Relaxed structures from a DFT study of C2 adsorbed on Si-terminated Mo5Si3(110)

They can include metastable forms and reference structures, such as a clean host or a free molecule. Learned potentials proposed many of the starting structures, and made any amorphous part.

A slab (C2Mo30Si24), relaxed in rev-vdW-DF2 with the first 21 atoms held:
56
Lattice="10.0396 0 0 -0.743 10.012 0 0 0 20" pbc="T T F"
Si 9.141 0.834 6
Si 7.344 2.503 6
Si 5.547 4.172 6
Si 3.75 5.84 6
Si 1.953 7.509 6
Si 0.156 9.178 6
Mo 6.842 0.161 7.01
Mo 1.4 1.508 7.01
Mo 3.248 3.498 7.01
Mo 7.846 4.845 7.01
Mo -0.346 6.835 7.01
Mo 4.251 8.183 7.01
Si 4.121 0.834 7.129
Si 0.527 4.172 7.129
Si 6.973 7.509 7.129
Mo 8.93 2.409 8.058
Mo 5.758 2.597 8.058
Mo 5.335 5.746 8.058
Mo 2.164 5.935 8.058
Mo 1.741 9.083 8.058
Mo 8.61 9.272 8.058
Si 0.277 7.51 9.327
Mo 4.988 0.021 9.431
Si 0.778 0.844 9.396
Si 7.464 0.84 9.375
Mo 3.231 1.653 9.434
Mo 1.41 3.355 9.434
Si 3.88 4.166 9.374
Si 7.224 4.188 9.416
Si 3.616 7.513 9.372
Mo 6.066 8.343 9.397
Mo -0.367 4.988 9.453
Mo 7.843 6.715 9.508
Mo 8.921 2.454 10.727
Mo 5.745 2.595 10.733
Mo 5.341 5.752 10.727
Mo 2.177 5.905 10.73
Mo 1.71 9.059 10.722
Mo 8.578 9.244 10.701
Mo -0.181 6.77 11.649
Mo 6.807 0.188 11.715
Mo 3.207 3.444 11.728
Mo 4.236 8.18 11.72
Si 4.091 0.816 11.837
Mo 1.353 1.448 11.787
Si 0.555 4.115 11.836
Mo 7.809 4.95 11.912
Si 6.815 7.605 11.853
Si 9.07 0.85 12.72
Si 7.333 2.531 12.767
Si 5.494 4.168 12.765
Si 3.748 5.818 12.754
Si 2.014 7.519 12.813
Si 0.078 9.109 12.903
C 8.205 6.653 13.11
C 8.853 7.796 13.345

A slab (C2Mo30Si24), relaxed in rev-vdW-DF2 with the first 21 atoms held:
56
Lattice="10.0396 0 0 -0.743 10.012 0 0 0 20" pbc="T T F"
Si 9.141 0.834 6
Si 7.344 2.503 6
Si 5.547 4.172 6
Si 3.75 5.84 6
Si 1.953 7.509 6
Si 0.156 9.178 6
Mo 6.842 0.161 7.01
Mo 1.4 1.508 7.01
Mo 3.248 3.498 7.01
Mo 7.846 4.845 7.01
Mo -0.346 6.835 7.01
Mo 4.251 8.183 7.01
Si 4.121 0.834 7.129
Si 0.527 4.172 7.129
Si 6.973 7.509 7.129
Mo 8.93 2.409 8.058
Mo 5.758 2.597 8.058
Mo 5.335 5.746 8.058
Mo 2.164 5.935 8.058
Mo 1.741 9.083 8.058
Mo 8.61 9.272 8.058
Si 7.191 4.18 9.336
Mo 4.981 0.017 9.431
Si 0.781 0.828 9.371
Si 7.439 0.843 9.368
Mo 3.24 1.665 9.432
Mo 1.418 3.352 9.427
Si 3.886 4.194 9.416
Mo -0.366 4.987 9.441
Si 0.254 7.492 9.416
Si 3.63 7.488 9.386
Mo 6.067 8.345 9.407
Mo 7.823 6.693 9.485
Mo 8.961 2.355 10.717
Mo 5.766 2.617 10.732
Mo 2.087 5.942 10.718
Mo 1.722 9.098 10.736
Mo 8.601 9.261 10.716
Mo 5.382 5.783 10.836
Mo 7.974 4.649 11.633
Mo 6.82 0.174 11.724
Mo 1.432 1.534 11.732
Mo 4.165 8.222 11.722
Si 4.114 0.87 11.843
Mo 3.283 3.549 11.797
Si 0.589 4.108 11.805
Mo -0.503 6.864 11.929
Si 6.829 7.694 11.85
Si 3.634 5.9 12.748
Si 9.131 0.817 12.756
Si 7.336 2.451 12.809
Si 1.88 7.509 12.76
Si 0.125 9.221 12.771
C 6.597 5.737 12.93
Si 5.558 4.171 12.975
C 7.842 6.338 12.995

A slab (C2Mo30Si24), relaxed in rev-vdW-DF2 with the first 21 atoms held:
56
Lattice="10.0396 0 0 -0.743 10.012 0 0 0 20" pbc="T T F"
Si 9.141 0.834 6
Si 7.344 2.503 6
Si 5.547 4.172 6
Si 3.75 5.84 6
Si 1.953 7.509 6
Si 0.156 9.178 6
Mo 6.842 0.161 7.01
Mo 1.4 1.508 7.01
Mo 3.248 3.498 7.01
Mo 7.846 4.845 7.01
Mo -0.346 6.835 7.01
Mo 4.251 8.183 7.01
Si 4.121 0.834 7.129
Si 0.527 4.172 7.129
Si 6.973 7.509 7.129
Mo 8.93 2.409 8.058
Mo 5.758 2.597 8.058
Mo 5.335 5.746 8.058
Mo 2.164 5.935 8.058
Mo 1.741 9.083 8.058
Mo 8.61 9.272 8.058
Mo 5 0.019 9.411
Si 0.789 0.842 9.378
Si 7.471 0.849 9.379
Mo 3.223 1.659 9.442
Si 3.871 4.151 9.382
Si 7.208 4.181 9.374
Mo -0.372 5 9.413
Mo 7.841 6.7 9.421
Si 0.26 7.522 9.366
Si 3.62 7.513 9.371
Mo 6.084 8.339 9.425
Mo 1.387 3.368 9.548
Mo 8.992 2.446 10.738
Mo 5.757 2.589 10.74
Mo 5.309 5.752 10.711
Mo 2.128 5.9 10.703
Mo 1.743 9.084 10.743
Mo 8.605 9.298 10.706
Mo 6.831 0.157 11.719
Mo 7.765 4.85 11.727
Mo -0.36 6.902 11.717
Mo 4.258 8.196 11.713
Si 4.176 0.789 11.776
Mo 3.288 3.52 11.819
Si 6.97 7.508 11.828
Mo 1.382 1.387 11.853
Si 0.28 4.421 11.95
Si 7.371 2.516 12.75
Si 3.749 5.884 12.746
Si 1.948 7.475 12.741
Si 9.085 0.813 12.768
Si 5.543 4.183 12.809
Si 0.122 9.127 12.826
C 1.366 3.528 13.122
C 2.078 2.514 13.491

A slab (C2Mo30Si24), relaxed in rev-vdW-DF2 with the first 21 atoms held:
56
Lattice="10.0396 0 0 -0.743 10.012 0 0 0 20" pbc="T T F"
Si 9.141 0.834 6
Si 7.344 2.503 6
Si 5.547 4.172 6
Si 3.75 5.84 6
Si 1.953 7.509 6
Si 0.156 9.178 6
Mo 6.842 0.161 7.01
Mo 1.4 1.508 7.01
Mo 3.248 3.498 7.01
Mo 7.846 4.845 7.01
Mo -0.346 6.835 7.01
Mo 4.251 8.183 7.01
Si 4.121 0.834 7.129
Si 0.527 4.172 7.129
Si 6.973 7.509 7.129
Mo 8.93 2.409 8.058
Mo 5.758 2.597 8.058
Mo 5.335 5.746 8.058
Mo 2.164 5.935 8.058
Mo 1.741 9.083 8.058
Mo 8.61 9.272 8.058
Si 7.218 4.174 9.327
Mo 4.997 0.03 9.431
Si 0.781 0.828 9.374
Si 7.463 0.844 9.372
Mo 3.239 1.661 9.434
Mo 1.407 3.351 9.433
Si 3.864 4.168 9.396
Si 0.264 7.503 9.416
Si 3.62 7.511 9.375
Mo 6.074 8.351 9.397
Mo -0.353 5.002 9.453
Mo 7.829 6.699 9.508
Mo 8.96 2.398 10.731
Mo 5.78 2.63 10.722
Mo 5.361 5.779 10.702
Mo 2.118 5.939 10.726
Mo 1.742 9.096 10.733
Mo 8.605 9.266 10.727
Mo 7.924 4.685 11.649
Mo 6.844 0.175 11.72
Mo 1.451 1.552 11.728
Mo 4.221 8.216 11.715
Si 4.137 0.865 11.838
Mo 3.305 3.55 11.787
Si 0.587 4.146 11.835
Mo -0.454 6.863 11.913
Si 6.865 7.657 11.853
Si 3.728 5.91 12.721
Si 9.163 0.837 12.754
Si 7.339 2.439 12.812
Si 1.924 7.518 12.766
Si 0.156 9.23 12.765
Si 5.61 4.253 12.904
C 7.921 6.341 13.111
C 6.826 5.612 13.345

A slab (C2Mo30Si24), relaxed in rev-vdW-DF2 with the first 21 atoms held:
56
Lattice="10.0396 0 0 -0.743 10.012 0 0 0 20" pbc="T T F"
Si 9.141 0.834 6
Si 7.344 2.503 6
Si 5.547 4.172 6
Si 3.75 5.84 6
Si 1.953 7.509 6
Si 0.156 9.178 6
Mo 6.842 0.161 7.01
Mo 1.4 1.508 7.01
Mo 3.248 3.498 7.01
Mo 7.846 4.845 7.01
Mo -0.346 6.835 7.01
Mo 4.251 8.183 7.01
Si 4.121 0.834 7.129
Si 0.527 4.172 7.129
Si 6.973 7.509 7.129
Mo 8.93 2.409 8.058
Mo 5.758 2.597 8.058
Mo 5.335 5.746 8.058
Mo 2.164 5.935 8.058
Mo 1.741 9.083 8.058
Mo 8.61 9.272 8.058
Mo 5.002 0.019 9.431
Si 0.786 0.813 9.369
Si 7.445 0.847 9.409
Mo 3.243 1.652 9.43
Mo 1.407 3.348 9.418
Si 3.889 4.15 9.409
Si 7.243 4.196 9.361
Mo -0.349 4.993 9.437
Mo 7.857 6.696 9.437
Si 0.279 7.508 9.391
Si 3.604 7.519 9.369
Mo 6.086 8.325 9.418
Mo 9 2.406 10.704
Mo 5.327 5.816 10.704
Mo 2.157 5.885 10.735
Mo 1.726 9.067 10.747
Mo 8.56 9.262 10.735
Mo 5.864 2.711 10.751
Mo 1.405 1.513 11.71
Mo 7.87 4.871 11.742
Mo 4.257 8.188 11.711
Mo 6.753 0.09 11.77
Si 4.099 0.81 11.8
Mo 3.184 3.403 11.77
Mo -0.335 6.848 11.762
Si 0.529 4.176 11.857
Si 6.976 7.51 11.857
Si 9.167 0.83 12.78
C 5.919 1.731 12.844
C 4.882 2.692 12.842
Si 3.743 5.865 12.779
Si 1.952 7.486 12.782
Si 0.132 9.176 12.782
Si 7.617 2.6 12.93
Si 5.622 4.45 12.929
